Relaxed point defects in AcBiOTe2 (P4/nmm)

Each is one defect in a periodic cell, named by the atoms that it adds and removes. Nearby atoms may have rearranged, and its site needn't be the most stable one. Unless it was free, the lattice is the bulk crystal's, which may come from another functional.

O in place of one Ac atom (Ac9Bi10O11Te20, charge -1), loosely relaxed in r2SCAN:
50
Lattice="-4.3757 -8.7515 0 -8.7515 4.3757 0 4.3757 0 -16.1133" pbc="T T T"
O -1.158 -3.28 -16.082
O -5.47 1.06 -16.05
O -3.32 -5.498 -16.048
Ac -3.348 -3.304 -14.953
Ac 1.077 0.985 -14.967
Ac 1.088 -3.3 -14.948
Ac -3.28 1.026 -14.946
O 2.899 -0.745 -13.933
Te -5.576 -5.452 -13.065
Te -5.548 -1.118 -13.132
Te -8.904 -4.162 -12.991
Te -1.087 -1.205 -13.033
Te -1.12 -5.843 -12.862
Bi -5.396 -5.416 -10.269
Bi -5.387 -0.905 -10.349
Bi -1.07 -1.053 -10.207
Bi -5.315 3.576 -10.089
Bi -1.023 -5.36 -9.84
Te -7.532 1.19 -9.787
Te -3.218 -3.245 -9.684
Te -3.182 1.186 -9.719
Te -3.199 -7.619 -9.618
Te -7.481 -3.168 -9.538
Te -5.406 -5.467 -6.569
Te -5.42 -1.053 -6.586
Te -1.032 -1.072 -6.576
Te -5.407 3.326 -6.603
Te -1.048 -5.433 -6.514
Bi -3.263 -7.668 -5.922
Bi -7.548 -3.306 -5.919
Bi -3.255 -3.232 -5.93
Bi -7.6 1.093 -5.945
Bi -3.245 1.083 -5.948
Te -3.288 -7.681 -3.11
Te -7.67 -3.332 -3.122
Te -3.258 -3.266 -3.126
Te -7.676 1.078 -3.135
Te -3.273 1.074 -3.148
Ac -5.501 -1.15 -1.27
Ac -9.888 -5.467 -1.181
Ac -5.47 -5.528 -1.187
Ac -9.925 -1.15 -1.206
Ac -1.036 -1.082 -1.123
O -5.781 -7.663 -0.246
O -3.318 -5.205 -0.207
O -9.599 -3.291 -0.228
O -3.363 -1.192 -0.09
O -7.63 2.993 -0.128
O -7.656 -1.096 -0.031
O -5.471 0.992 -0.032

O in place of one Ac atom (Ac9Bi10O11Te20, charge -3), loosely relaxed in r2SCAN:
50
Lattice="-4.3757 -8.7515 0 -8.7515 4.3757 0 4.3757 0 -16.1133" pbc="T T T"
O 1.067 -5.181 -16.021
O -1.129 -3.241 -15.981
O -3.256 -1.071 -16.01
O 1.054 -1.148 -15.967
O -1.029 1.028 -15.964
O -3.271 -5.501 -15.936
O -5.498 1.08 -15.916
Ac -3.301 -3.293 -14.818
Ac -3.298 1.062 -14.793
Ac 1.143 1.081 -14.774
Ac 1.078 -3.281 -14.698
Te -1.037 -5.549 -12.964
Te -5.538 -5.418 -12.988
Te -5.552 -1.201 -12.986
Te -5.366 3.338 -12.992
Te -1.118 -1.093 -12.912
Bi -5.508 -5.468 -10.21
Bi -1.095 -5.454 -10.179
Bi -5.465 -1.11 -10.211
Bi -5.463 3.274 -10.201
Bi -1.12 -1.115 -10.087
Te -3.264 -7.678 -9.61
Te -7.659 1.076 -9.564
Te -7.656 -3.286 -9.514
Te -3.318 -3.283 -9.525
Te -3.279 1.096 -9.543
Te -1.123 -1.13 -6.491
Te -5.469 3.279 -6.487
Te -5.478 -5.478 -6.377
Te -1.122 -5.464 -6.367
Te -5.486 -1.094 -6.443
Bi -3.279 -7.717 -6.128
Bi -7.634 1.055 -5.854
Bi -7.663 -3.301 -5.807
Bi -3.295 -3.297 -5.785
Bi -3.262 1.063 -5.809
Te -3.283 -8.202 -3.208
Te -7.678 -3.283 -2.992
Te -3.272 -3.096 -2.989
Te -7.671 1.083 -3.026
Te -3.246 1.12 -2.99
O -3.293 -6.418 -2.458
Ac -5.324 -5.56 -1.057
Ac -10.024 -1.172 -1.051
Ac -5.476 -1.11 -1.064
Ac -9.828 -5.489 -1.03
Ac -1.069 -1.121 -1.006
O -5.721 -7.705 -0.089
O -9.586 -3.314 -0.111
O -7.631 2.939 -0.118

O in place of one Ac atom (Ac9Bi10O11Te20, charge -2, atomic moments summing to 0.6 μB), loosely relaxed in r2SCAN:
50
Lattice="-4.3757 -8.7515 0 -8.7515 4.3757 0 4.3757 0 -16.1133" pbc="T T T"
O 1.065 -5.185 -16.009
O -1.132 -3.237 -15.979
O 1.049 -1.151 -15.978
O -3.26 -1.069 -16.012
O -1.026 1.02 -15.962
O -3.266 -5.504 -15.914
O -5.498 1.078 -15.906
Ac -3.31 -3.285 -14.845
Ac -3.291 1.064 -14.82
Ac 1.149 1.062 -14.797
Ac 1.07 -3.274 -14.724
Te -5.526 -5.402 -12.969
Te -5.623 -1.218 -12.981
Te -5.281 3.35 -12.986
Te -1.048 -5.557 -12.943
Te -1.135 -1.095 -12.912
Bi -5.477 -1.109 -10.169
Bi -5.456 3.278 -10.169
Bi -5.509 -5.473 -10.131
Bi -1.1 -5.449 -10.105
Bi -1.119 -1.117 -10.073
Te -3.277 -7.671 -9.622
Te -7.657 1.088 -9.578
Te -3.286 1.081 -9.553
Te -7.662 -3.286 -9.521
Te -3.308 -3.292 -9.534
Te -1.118 -1.12 -6.508
Te -5.472 3.282 -6.495
Te -5.484 -5.495 -6.394
Te -1.125 -5.475 -6.378
Te -5.488 -1.088 -6.446
Bi -3.278 -7.713 -6.122
Bi -7.644 1.051 -5.86
Bi -7.654 -3.296 -5.803
Bi -3.297 -3.294 -5.789
Bi -3.275 1.054 -5.805
Te -3.269 -8.196 -3.223
Te -7.673 -3.287 -2.996
Te -3.265 -3.11 -2.997
Te -7.662 1.112 -3.036
Te -3.228 1.121 -3.003
O -3.297 -6.402 -2.447
Ac -5.317 -5.563 -1.065
Ac -10.036 -1.17 -1.068
Ac -5.483 -1.112 -1.091
Ac -9.812 -5.49 -1.03
Ac -1.067 -1.122 -1.011
O -5.722 -7.707 -0.091
O -9.586 -3.309 -0.117
O -7.622 2.933 -0.132

O in place of one Bi atom (Ac10Bi9O11Te20, charge +1), loosely relaxed in r2SCAN:
50
Lattice="-4.3757 -8.7515 0 -8.7515 4.3757 0 4.3757 0 -16.1133" pbc="T T T"
O -0.979 -7.702 -16.063
O -3.195 -5.494 -16.086
O -1.039 -3.3 -16.101
O -3.216 -1.132 -16.093
O 1.165 -5.494 -16.033
O 1.187 -1.125 -16.026
O -0.993 1.03 -15.984
O -5.411 1.061 -16.003
O -3.22 3.205 -16.031
Ac -7.558 -3.331 -14.828
Ac -3.21 -3.302 -14.832
Ac 1.147 -3.303 -14.763
Ac -3.213 1.03 -14.753
Ac 1.212 1.062 -14.776
Te -5.38 -5.496 -13.025
Te -1.008 -5.499 -13.019
Te -5.408 -1.138 -12.996
Te -1.01 -1.131 -13.015
Te -5.365 3.266 -13.019
Bi -5.479 -5.357 -10.152
Bi -5.309 3.312 -10.163
Bi -0.954 -5.42 -10.13
Bi -5.393 -1.088 -10.11
Bi -1.03 -1.121 -10.136
Te -3.269 -7.541 -9.709
Te -3.255 -3.212 -9.568
Te -3.234 1.169 -9.586
Te -7.575 1.21 -9.534
Te -7.627 -3.174 -9.405
Te -5.402 3.235 -6.62
Bi -3.503 -7.435 -6.53
Te -5.529 -5.384 -6.504
Te -1.168 -5.306 -6.517
Te -1.112 -1.045 -6.509
Te -5.492 -1.007 -6.428
Bi -3.27 -3.259 -5.981
Bi -3.322 1.018 -5.942
Bi -7.678 1.046 -5.843
O -9.217 -3.787 -5.704
Te -9.236 -3.438 -3.766
Te -3.217 -7.751 -3.295
Te -3.335 -3.306 -3.051
Te -7.584 0.971 -2.961
Te -3.066 1.156 -3.018
Ac -1.02 -1.166 -1.152
Ac -9.801 -5.602 -1.093
Ac -5.353 -5.515 -1.115
Ac -5.335 -1.084 -1.133
Ac -9.809 -1.04 -1.127
O -9.754 -3.313 -0.065

O in place of one Bi atom (Ac10Bi9O11Te20, charge +3), loosely relaxed in r2SCAN:
50
Lattice="-4.3757 -8.7515 0 -8.7515 4.3757 0 4.3757 0 -16.1133" pbc="T T T"
O -3.289 -5.472 -16.069
O -5.449 -3.296 -16.07
O -1.116 -3.273 -16.083
O 1.097 -1.083 -16.055
O -5.514 1.116 -16.081
O -1.079 -7.681 -16.005
O 1.088 -5.458 -16.037
O -3.303 -1.102 -16.047
O -1.115 1.108 -15.976
O -3.31 3.268 -16.039
Ac -7.654 -3.3 -14.762
Ac -3.28 -3.303 -14.784
Ac 1.075 -3.258 -14.779
Ac -3.328 1.107 -14.757
Ac 1.103 1.099 -14.747
Te -5.492 -5.477 -13.069
Te -1.1 -5.475 -13.004
Te -5.497 -1.099 -13.049
Te -1.128 -1.078 -13.011
Te -5.496 3.283 -12.955
Bi -5.667 -5.457 -10.245
Bi -5.673 -1.059 -10.237
Bi -1.174 -1.028 -10.168
Bi -1.125 -5.566 -10.148
Bi -5.574 3.299 -10.098
Te -3.394 -3.265 -9.758
Te 0.946 -3.249 -9.577
Te -3.467 -7.552 -9.492
Te -7.778 -3.293 -9.476
Te -3.455 1.092 -9.541
Te -5.413 -5.578 -6.681
Bi -3.019 -3.392 -6.681
Te -5.541 -0.998 -6.686
Te -1.033 -5.519 -6.501
Te -5.515 3.28 -6.459
Te -1.12 -0.987 -6.442
Bi -7.657 1.252 -6
Bi -3.13 -7.68 -5.822
Bi -3.298 1.16 -5.846
O -6.685 -4.381 -5.607
Te -6.46 -2.689 -4.702
Te -4.045 -3.272 -3.554
Te -7.701 0.899 -3.087
Te -3.135 -7.595 -2.964
Te -3.27 1.194 -2.989
Ac -9.893 -5.524 -1.104
Ac -5.458 -5.526 -1.063
Ac -9.854 -1.091 -1.058
Ac -1.074 -1.054 -1.138
Ac -5.457 -1.017 -1.04

O in place of one Bi atom (Ac10Bi9O11Te20, charge -1), loosely relaxed in r2SCAN:
50
Lattice="-4.3757 -8.7515 0 -8.7515 4.3757 0 4.3757 0 -16.1133" pbc="T T T"
O -5.532 -3.337 -16.102
O -1.147 1.012 -16.111
O -3.356 3.22 -16.096
Ac 1.02 -3.351 -14.928
Ac -7.718 -3.328 -14.892
Ac -3.342 -3.338 -14.903
Ac -3.351 1.013 -14.911
Ac 1.037 1.045 -14.903
Te -1.123 -1.148 -13.054
Te -5.513 3.23 -13.074
Te -5.509 -5.522 -13.046
Te -1.126 -5.513 -13.031
Te -5.512 -1.137 -13.043
Bi -5.427 -5.405 -10.176
Bi -1.022 -5.418 -10.151
Bi -5.43 -1.047 -10.16
Bi -1.04 -1.046 -10.184
Bi -5.394 3.36 -10.23
Te -3.158 -7.598 -9.621
Te -3.182 -3.206 -9.628
Te -7.541 1.193 -9.604
Te -3.177 1.18 -9.628
Te -7.546 -3.203 -9.521
Te -0.933 -1 -6.491
Te -5.327 -0.918 -6.523
Te -5.273 -5.417 -6.432
Te -0.961 -5.301 -6.419
Te -9.409 -5.173 -6.075
Bi -3.272 -7.547 -5.953
Bi -3.126 -3.254 -5.968
Bi -7.553 1.064 -5.862
Bi -3.191 1.125 -5.913
O -8.572 -3.62 -5.1
Te -7.86 -3.448 -3.205
Te -3.349 -7.708 -3.061
Te -3.335 -3.33 -3.071
Te -7.71 1.027 -2.998
Te -3.318 1.014 -3.028
Ac -5.532 -5.553 -1.288
Ac -9.923 -1.167 -1.276
Ac -1.153 -1.153 -1.254
Ac -5.512 -1.141 -1.282
Ac -9.922 -5.537 -1.233
O -5.556 -3.342 -0.08
O -7.715 -1.179 -0.056
O -5.526 -7.71 0
O -7.716 -5.517 -0.014
O -3.36 -5.527 -0.02
O -3.35 -1.152 -0.011
O -9.909 1.03 -0.003

O in place of one Bi atom (Ac10Bi9O11Te20, charge -3), relaxed in r2SCAN:
50
Lattice="-4.3757 -8.7515 0 -8.7515 4.3757 0 4.3757 0 -16.1133" pbc="T T T"
Ac -7.647 -3.288 -14.926
Ac -3.278 -3.287 -14.911
Ac 1.108 -3.29 -14.927
Ac -3.279 1.096 -14.923
Ac 1.106 1.083 -14.919
Te -1.087 -1.108 -13.057
Te -5.462 -5.491 -13.028
Te -1.082 -5.484 -13.036
Te -5.464 -1.119 -13.032
Te -5.456 3.274 -13.027
Bi -1.089 -5.482 -10.108
Bi -5.496 -5.438 -10.102
Bi -5.499 -1.095 -10.082
Bi -1.105 -1.087 -10.148
Bi -5.462 3.301 -10.081
Te -3.287 -7.654 -9.651
Te -3.285 -3.282 -9.655
Te -7.665 1.097 -9.672
Te -3.276 1.092 -9.658
Te -7.663 -3.28 -9.51
Te -5.524 -1.106 -6.538
Te -1.097 -1.086 -6.523
Te -5.422 3.308 -6.542
Te -5.481 -5.488 -6.4
Te -1.09 -5.439 -6.44
Bi -3.432 1.05 -6.066
Bi -7.504 1.141 -6.07
Bi -3.379 -7.555 -6.042
Bi -3.191 -3.387 -6.027
O -7.568 -3.363 -4.993
Te -3.281 -7.643 -3.1
Te -7.644 -3.297 -3.093
Te -3.275 -3.289 -3.094
Te -7.637 1.122 -3.117
Te -3.304 1.075 -3.116
Ac -9.827 -5.482 -1.302
Ac -5.467 -5.476 -1.295
Ac -9.83 -1.098 -1.305
Ac -5.467 -1.096 -1.298
Ac -1.084 -1.098 -1.297
O -5.46 -7.666 -0.033
O -7.649 -5.476 -0.019
O -3.271 -5.478 -0.028
O -9.823 -3.288 -0.041
O -5.469 -3.29 -0.024
O -7.654 -1.104 -0.029
O -3.276 -1.105 -0.036
O -9.829 1.095 -0.038
O -5.459 1.09 -0.016
O -7.65 3.278 -0.037

O in place of one Bi atom (Ac10Bi9O11Te20, charge +2, atomic moments summing to 0.6 μB), loosely relaxed in r2SCAN:
50
Lattice="-4.3757 -8.7515 0 -8.7515 4.3757 0 4.3757 0 -16.1133" pbc="T T T"
O -3.315 -5.458 -16.099
O 1.059 -5.451 -16.058
O -5.482 -3.282 -16.103
O -3.338 -1.096 -16.099
O 1.059 -1.069 -16.068
O -5.548 1.123 -16.106
O -3.344 3.274 -16.059
O -1.109 -7.663 -16.033
O -1.144 1.114 -16.002
Ac -7.684 -3.294 -14.797
Ac -3.313 -3.29 -14.825
Ac 1.04 -3.251 -14.809
Ac -3.358 1.107 -14.795
Ac 1.072 1.113 -14.779
Te -5.512 -5.476 -13.052
Te -5.53 -1.095 -13.061
Te -1.117 -5.469 -13.021
Te -1.161 -1.082 -13.037
Te -5.515 3.287 -12.996
Bi -1.102 -5.558 -10.154
Bi -5.615 -5.481 -10.192
Bi -5.638 -1.092 -10.226
Bi -1.165 -1.048 -10.17
Bi -5.556 3.304 -10.129
Te -3.305 -3.352 -9.677
Te -3.333 -7.681 -9.558
Te -7.708 1.058 -9.586
Te -7.698 -3.357 -9.457
Te -3.359 1.019 -9.546
Te -5.515 -1.017 -6.624
Te -5.359 -5.63 -6.524
Bi -3.008 -3.427 -6.527
Te -9.736 -1.159 -6.42
Te -1.103 -1.029 -6.449
Te -5.453 3.274 -6.448
Bi -7.621 1.275 -6.02
Bi -3.17 -7.661 -5.889
Bi -3.305 1.188 -5.866
O -6.767 -4.215 -5.463
Te -6.476 -2.582 -4.585
Te -3.91 -3.258 -3.436
Te -7.744 0.968 -3.078
Te -3.17 -7.604 -2.993
Te -3.305 1.221 -2.986
Ac -1.119 -1.047 -1.175
Ac -9.93 -5.514 -1.137
Ac -5.473 -5.515 -1.115
Ac -9.901 -1.074 -1.112
Ac -5.477 -1.006 -1.088
O -5.524 -3.261 -0.005

O in place of one Bi atom (Ac10Bi9O11Te20, charge -2, atomic moments summing to 0.7 μB), relaxed in r2SCAN:
50
Lattice="-4.3757 -8.7515 0 -8.7515 4.3757 0 4.3757 0 -16.1133" pbc="T T T"
O -1.085 1.09 -16.11
Ac -7.645 -3.289 -14.915
Ac -3.277 -3.286 -14.918
Ac 1.101 -3.287 -14.914
Ac -3.295 1.083 -14.905
Ac 1.118 1.095 -14.904
Te -1.087 -1.104 -13.058
Te -5.465 -5.487 -13.036
Te -1.081 -5.482 -13.036
Te -5.474 -1.116 -13.032
Te -5.458 3.276 -13.026
Bi -1.1 -1.088 -10.162
Bi -1.082 -5.486 -10.124
Bi -5.499 -5.439 -10.127
Bi -5.488 -1.103 -10.101
Bi -5.465 3.303 -10.1
Te -7.665 1.093 -9.661
Te -3.274 1.088 -9.654
Te -3.284 -7.657 -9.645
Te -3.283 -3.283 -9.647
Te -7.66 -3.28 -9.474
Te -5.527 -1.105 -6.582
Te -5.411 3.294 -6.575
Te -5.447 -5.53 -6.457
Te -1.112 -5.415 -6.469
Te -1.095 -1.093 -6.543
Bi -7.511 1.13 -6.055
Bi -3.419 1.057 -6.053
Bi -3.359 -7.581 -6.033
Bi -3.2 -3.37 -6.025
O -7.593 -3.318 -4.989
Te -3.255 -7.665 -3.091
Te -7.65 -3.282 -3.107
Te -3.302 -3.268 -3.092
Te -7.64 1.072 -3.101
Te -3.291 1.115 -3.1
Ac -9.86 -5.506 -1.268
Ac -5.446 -5.49 -1.289
Ac -9.854 -1.085 -1.295
Ac -5.437 -1.071 -1.263
Ac -1.084 -1.097 -1.296
O -9.824 -3.291 -0.053
O -5.455 -7.669 -0.022
O -7.651 -5.471 -0.041
O -3.274 -5.476 -0.014
O -5.47 -3.285 -0.041
O -7.653 -1.107 -0.05
O -3.273 -1.094 -0.022
O -9.839 1.098 -0.028
O -7.655 3.266 -0.024

Te in place of one Ac atom (Ac9Bi10O10Te21, charge +1), loosely relaxed in r2SCAN:
50
Lattice="-4.3757 -8.7515 0 -8.7515 4.3757 0 4.3757 0 -16.1133" pbc="T T T"
O -0.817 -7.646 -16.107
O 1.106 -5.738 -16.111
O -1.051 -3.306 -16.072
O -3.318 -1.134 -16.079
O 1.12 -1.05 -16.072
O -5.467 1.104 -16.111
O -1.134 1.134 -16.069
O -3.295 3.549 -16.101
Te -7.655 -3.281 -15.32
Ac -3.263 -3.296 -14.809
Ac 1.115 -3.259 -14.805
Ac -3.308 1.09 -14.809
Ac 1.069 1.12 -14.805
Te -1.061 -5.485 -13.096
Te -5.499 -5.446 -13.093
Te -5.478 -1.119 -13.094
Te -1.092 -1.094 -13.058
Te -5.456 3.309 -13.097
Bi -1.103 -5.465 -10.258
Bi -5.472 -1.106 -10.254
Bi -5.49 -5.472 -10.243
Bi -1.101 -1.095 -10.17
Bi -5.482 3.285 -10.248
Te -3.275 -7.677 -9.644
Te -7.666 -3.287 -9.614
Te -3.298 -3.285 -9.611
Te -7.667 1.078 -9.612
Te -3.28 1.082 -9.614
Te -5.485 -5.458 -6.463
Te -1.105 -5.46 -6.471
Te -1.111 -1.101 -6.47
Te -5.475 3.272 -6.471
Te -5.477 -1.094 -6.445
Bi -3.276 -7.67 -5.945
Bi -7.666 -3.291 -5.916
Bi -3.283 -3.305 -5.909
Bi -7.647 1.088 -5.911
Bi -3.267 1.089 -5.91
Te -3.281 -7.645 -3.088
Te -7.666 -3.27 -3.017
Te -3.299 -3.279 -3.012
Te -7.652 1.109 -3.023
Te -3.282 1.092 -3.015
Ac -9.827 -5.502 -1.278
Ac -5.487 -5.43 -1.27
Ac -9.808 -1.07 -1.275
Ac -1.13 -1.108 -1.275
Ac -5.472 -1.087 -1.183
O -7.66 -5.467 -0.002
O -10.119 -3.294 0.001

Ac in place of one O atom (Ac11Bi10O9Te20, charge +5), loosely relaxed in r2SCAN:
50
Lattice="-4.3757 -8.7515 0 -8.7515 4.3757 0 4.3757 0 -16.1133" pbc="T T T"
Ac -7.853 -3.254 -15.516
Ac -3.313 1.113 -15.069
Ac 1.038 1.114 -15.066
Ac 1.121 -3.261 -15.048
Ac -3.108 -3.265 -14.903
Te -1.043 -1.044 -13.191
Te -1.092 -5.484 -13.065
Te -5.428 -5.444 -13.077
Te -5.4 -1.057 -13.104
Te -5.416 3.32 -13.08
Ac -7.584 -3.206 -12.11
Bi -1.022 -1.093 -10.358
Bi -5.259 -5.568 -10.063
Bi -5.356 -0.957 -10.022
Bi -5.421 3.188 -10.039
Bi -1.148 -5.422 -9.931
Te -3.168 -3.307 -9.661
Te -7.581 1.029 -9.688
Te -3.126 1.051 -9.673
Te -3.17 -7.771 -9.549
Te -7.466 -3.437 -9.071
Te -1 -5.533 -6.572
Te -5.388 -1.139 -6.614
Te -1.005 -1.128 -6.614
Te -5.381 3.237 -6.568
Te -5.359 -5.534 -6.515
Bi -3.219 -3.262 -6.103
Bi -7.631 1.116 -6.144
Bi -3.248 1.062 -6.09
Bi -3.265 -7.67 -5.941
Bi -7.612 -3.311 -5.816
Te -7.676 1.101 -3.28
Te -3.394 -3.231 -3.246
Te -3.279 1.063 -3.23
Te -3.242 -7.608 -3.053
Te -7.798 -3.231 -2.989
Ac -9.854 -5.717 -1.61
Ac -9.846 -0.817 -1.602
Ac -5.58 -5.367 -1.5
Ac -1.198 -1.113 -1.544
Ac -5.5 -1.12 -1.394
O -5.58 -7.602 -0.261
O -3.236 -5.442 -0.285
O -7.608 3.306 -0.282
O -3.301 -1.092 -0.163
O -5.514 1.062 -0.183
O -9.841 1.163 -0.212
O -7.82 -5.352 -0.145
O -5.469 -3.292 -0.088
O -7.808 -1.177 -0.119

Ac in place of one Te atom (Ac11Bi10O10Te19, charge +1), loosely relaxed in r2SCAN:
50
Lattice="-4.3757 -8.7515 0 -8.7515 4.3757 0 4.3757 0 -16.1133" pbc="T T T"
O -3.302 -1.067 -16.111
O -1.094 1.115 -16.109
Ac -7.666 -3.281 -15.18
Ac -3.314 -3.269 -14.889
Ac 1.075 -3.27 -14.89
Ac -3.292 1.131 -14.879
Ac 1.09 1.103 -14.876
Te -1.115 -1.077 -13.081
Te -5.537 -1.121 -12.968
Te -1.087 -5.482 -12.949
Te -5.541 -5.389 -12.87
Te -5.429 3.33 -12.907
Ac -7.678 -3.259 -11.596
Bi -1.037 -1.056 -10.205
Bi -5.466 -1.112 -9.961
Bi -1.186 -5.323 -9.926
Bi -5.44 3.332 -9.814
Bi -5.682 -5.394 -9.729
Te -3.245 -7.788 -9.638
Te -3.176 -3.329 -9.577
Te -7.525 0.977 -9.644
Te -3.131 0.982 -9.646
Te -5.465 -5.493 -6.467
Te -1.046 -5.528 -6.493
Te -5.438 -1.167 -6.53
Te -1.048 -1.154 -6.519
Te -5.408 3.241 -6.484
Bi -3.276 -7.683 -5.974
Bi -3.254 1.032 -5.972
Bi -7.651 1.093 -5.958
Bi -7.64 -3.289 -5.881
Bi -3.254 -3.282 -5.935
Te -3.284 -7.641 -3.113
Te -3.32 -3.263 -3.087
Te -7.674 -3.245 -3.065
Te -7.651 1.102 -3.104
Te -3.293 1.091 -3.115
Ac -9.824 -5.501 -1.291
Ac -5.513 -5.433 -1.283
Ac -1.141 -1.114 -1.296
Ac -9.828 -1.037 -1.282
Ac -5.482 -1.074 -1.213
O -5.505 -7.651 -0.087
O -3.301 -5.433 -0.087
O -9.83 -3.268 -0.099
O -7.667 3.267 -0.105
O -7.67 -5.462 -0.008
O -5.495 -3.274 0
O -3.293 -1.087 -0.002
O -9.857 1.115 -0.004

Ac in place of one Te atom (Ac11Bi10O10Te19, charge +3), loosely relaxed in r2SCAN:
50
Lattice="-4.3757 -8.7515 0 -8.7515 4.3757 0 4.3757 0 -16.1133" pbc="T T T"
O -5.428 -3.257 -16.053
O -3.274 -1.096 -16.072
O 1.143 -1.051 -16.057
O -5.465 1.122 -16.059
O -1.023 -7.69 -15.969
O -3.24 -5.46 -16.036
O 1.159 -5.459 -15.966
O -1.071 -3.244 -16.05
O -3.29 3.273 -15.968
O -1.063 1.104 -15.942
Ac -3.255 -3.266 -14.779
Ac 1.13 -3.236 -14.764
Ac -7.592 -3.296 -14.7
Ac -3.286 1.084 -14.731
Ac 1.148 1.095 -14.723
Te -1.054 -5.431 -13.078
Te -5.39 -5.523 -13.046
Te -5.427 -1.059 -13.024
Te -1.074 -1.104 -12.978
Te -5.467 3.243 -13.008
Bi -1.191 -5.435 -10.264
Te -7.561 -3.473 -10.331
Bi -5.414 -5.577 -10.204
Bi -5.486 -1.069 -10.193
Bi -5.501 3.174 -10.174
Bi -1.052 -1.132 -10.137
Te -3.227 -7.783 -9.575
Te -3.27 -3.358 -9.612
Te -3.264 0.979 -9.565
Te -7.684 0.983 -9.465
Bi -8.49 -2.542 -7.555
Te -5.464 -5.663 -6.669
Te -5.751 -1.333 -6.562
Te -5.259 3.469 -6.556
Te -1.109 -1.117 -6.305
Bi -3.35 1.031 -6.16
Bi -3.327 -3.385 -6.136
Bi -3.32 -7.697 -5.858
Bi -7.648 1.155 -5.78
Te -9.801 -0.94 -5.214
Ac -7.168 -3.829 -4.624
Te -4.075 -3.25 -3.279
Te -3.209 1.824 -3.27
Te -3.137 -7.709 -2.973
Te -7.551 1.052 -2.913
Ac -1.026 -1.064 -1.104
Ac -9.86 -1.05 -1.09
Ac -9.863 -5.509 -1.009
Ac -5.376 -5.522 -0.981
Ac -5.417 -1.016 -1.028

Ac in place of one Te atom (Ac11Bi10O10Te19, charge +5), loosely relaxed in r2SCAN:
50
Lattice="-4.3757 -8.7515 0 -8.7515 4.3757 0 4.3757 0 -16.1133" pbc="T T T"
O -1.047 -7.735 -15.984
O -3.254 -5.486 -15.974
O -5.454 -3.327 -15.965
O -1.095 -3.276 -15.969
O -3.292 -1.123 -15.974
O 1.151 -1.079 -15.989
O -5.5 1.125 -15.993
O -3.322 3.222 -15.991
O 1.096 -5.493 -15.88
O -1.08 1.063 -15.868
Ac -7.644 -3.348 -14.695
Ac -3.27 -3.3 -14.69
Ac 1.089 -3.257 -14.676
Ac -3.306 1.059 -14.678
Ac 1.141 1.071 -14.669
Te -5.441 -5.531 -12.978
Te -1.08 -5.466 -12.974
Te -5.469 -1.093 -13.011
Te -5.474 3.229 -12.982
Te -1.098 -1.093 -12.907
Te -7.672 -3.24 -10.415
Bi -5.397 -5.552 -10.171
Bi -1.221 -5.328 -10.172
Bi -5.411 -0.957 -10.208
Bi -5.556 3.211 -10.174
Bi -1.101 -1.079 -10.089
Te -3.287 -7.633 -9.527
Te -3.315 -3.223 -9.546
Te -7.685 1.11 -9.493
Te -3.28 1.148 -9.501
Bi -7.689 -3.203 -7.586
Te -5.684 -5.261 -6.557
Te -5.526 -1.094 -6.594
Te -5.386 3.448 -6.579
Te -1.028 -5.464 -6.526
Bi -3.353 -3.287 -6.052
Te -1.09 -1.066 -6.057
Bi -3.164 -7.703 -6.032
Bi -7.663 0.987 -5.988
Bi -3.173 1.082 -6.041
Ac -7.66 -3.333 -4.246
Te -11.11 -3.343 -3.21
Te -4.192 -3.286 -3.234
Te -7.699 0.231 -3.191
Te -3.221 1.921 -3.226
Ac -1.086 -1.121 -1.072
Ac -9.861 -5.561 -0.925
Ac -5.408 -5.521 -0.922
Ac -9.894 -1.087 -0.923
Ac -5.426 -1.055 -0.935

Ac in place of one Te atom (Ac11Bi10O10Te19, charge -1), relaxed in r2SCAN:
50
Lattice="-4.3757 -8.7515 0 -8.7515 4.3757 0 4.3757 0 -16.1133" pbc="T T T"
O -1.08 1.103 -16.111
Ac -7.655 -3.286 -15.185
Ac -3.3 -3.272 -14.889
Ac 1.08 -3.288 -14.889
Ac -3.283 1.112 -14.886
Ac 1.109 1.094 -14.879
Te -1.092 -1.095 -13.054
Te -1.064 -5.495 -12.916
Te -5.523 -5.431 -12.899
Te -5.517 -1.132 -12.927
Te -5.423 3.307 -12.918
Ac -7.675 -3.263 -11.618
Bi -1.076 -1.096 -10.122
Bi -0.927 -5.489 -9.765
Bi -5.692 -5.394 -9.758
Bi -5.497 -1.219 -9.791
Bi -5.425 3.379 -9.779
Te -3.263 -7.727 -9.601
Te -3.258 -3.274 -9.588
Te -3.246 1.011 -9.522
Te -7.641 1.128 -9.522
Te -1.052 -5.49 -6.478
Te -5.513 -5.439 -6.467
Te -5.471 -1.131 -6.493
Te -1.085 -1.095 -6.47
Te -5.465 3.322 -6.474
Bi -3.28 -7.67 -6.06
Bi -3.258 -3.284 -6.085
Bi -7.65 1.107 -6.066
Bi -3.264 1.051 -6.068
Bi -7.637 -3.294 -5.929
Te -3.268 -7.648 -3.13
Te -7.667 -3.256 -3.08
Te -3.321 -3.27 -3.149
Te -7.652 1.095 -3.133
Te -3.29 1.098 -3.134
Ac -9.818 -5.514 -1.308
Ac -5.5 -5.443 -1.305
Ac -1.133 -1.127 -1.322
Ac -9.822 -1.042 -1.306
Ac -5.463 -1.08 -1.237
O -5.493 -7.661 -0.1
O -3.291 -5.441 -0.101
O -9.817 -3.275 -0.106
O -7.66 3.253 -0.105
O -7.659 -5.468 -0.01
O -5.484 -3.282 -0.014
O -7.668 -1.079 -0.012
O -3.282 -1.099 -0.006
O -9.85 1.103 -0.013
